Relaxed point defects in YbHf7O6N6 (Pa-3)

Each is one defect in a periodic cell, named by the atoms that it adds and removes. Nearby atoms may have rearranged, and its site needn't be the most stable one. Unless it was free, the lattice is the bulk crystal's, which may come from another functional.

One N vacancy (Hf28N23O24Yb4), relaxed in r2SCAN:
79
Lattice="10.0856 0 0 0 10.0856 0 0 0 10.0856" pbc="T T T"
Hf 2.449 2.839 0.006
Yb 5.029 5.053 0.006
N 3.528 1.282 0.943
N 1.518 6.318 0.944
O 6.494 3.678 1.078
O 8.63 8.718 1.099
N 0.946 3.524 1.277
N 4.082 8.56 1.265
O 8.988 1.443 1.357
O 6.151 6.491 1.402
N 6.31 0.931 1.542
O 3.682 3.948 1.455
N 8.81 5.977 1.507
O 1.352 8.994 1.456
Hf 5.05 2.454 2.203
Hf 10.072 7.487 2.2
Hf 2.83 0.02 2.446
Hf 2.206 5.05 2.449
Hf 7.27 5.012 2.53
Hf 7.886 0.002 2.592
Hf 0.007 2.451 2.834
Hf 4.985 7.525 2.796
N 1.279 0.952 3.525
N 3.799 5.987 3.517
O 8.727 3.936 3.558
O 6.42 8.873 3.589
O 3.955 1.469 3.685
O 1.116 6.509 3.679
N 5.998 3.599 3.753
N 9.154 8.58 3.771
O 3.572 8.746 3.94
O 1.447 3.692 3.952
N 8.554 1.279 4.099
Hf 0.001 0.012 5.041
Hf 2.438 2.194 5.041
Hf 7.487 2.863 5.029
Yb 10.047 5.073 5.003
Yb 5.064 10.08 5.022
Hf 4.963 4.991 5.081
Hf 2.591 7.256 5.053
Hf 7.691 7.903 5.053
N 3.518 3.771 5.976
N 1.52 8.811 5.989
O 6.498 1.366 6.131
O 8.612 6.401 6.138
N 0.941 1.521 6.317
N 4.099 6.563 6.315
O 8.987 3.601 6.389
O 6.132 8.629 6.4
O 3.687 1.095 6.485
O 1.346 6.133 6.489
N 8.793 9.124 6.537
N 6.305 4.1 6.561
Hf 10.081 7.629 7.243
Hf 5.054 2.576 7.251
Hf 2.824 5.039 7.504
Hf 2.203 10.079 7.491
Hf 7.874 5.031 7.64
Hf 7.233 10.071 7.627
Hf 0.003 2.592 7.876
Hf 5.035 7.637 7.882
O 8.727 1.087 8.615
N 1.272 4.098 8.564
O 6.394 6.132 8.642
N 3.764 9.142 8.563
O 3.944 3.589 8.723
O 1.086 8.63 8.723
N 5.986 1.514 8.81
N 9.138 6.562 8.804
O 1.451 1.359 8.989
O 3.571 6.399 8.983
N 8.561 3.757 9.138
N 6.563 8.809 9.143
Hf 5.041 0.002 10.078
Hf 7.503 2.189 10.069
Hf 0.002 5.038 10.08
Hf 7.635 7.241 10.073
Hf 2.571 7.884 10.083
Yb 10.079 10.081 10.081
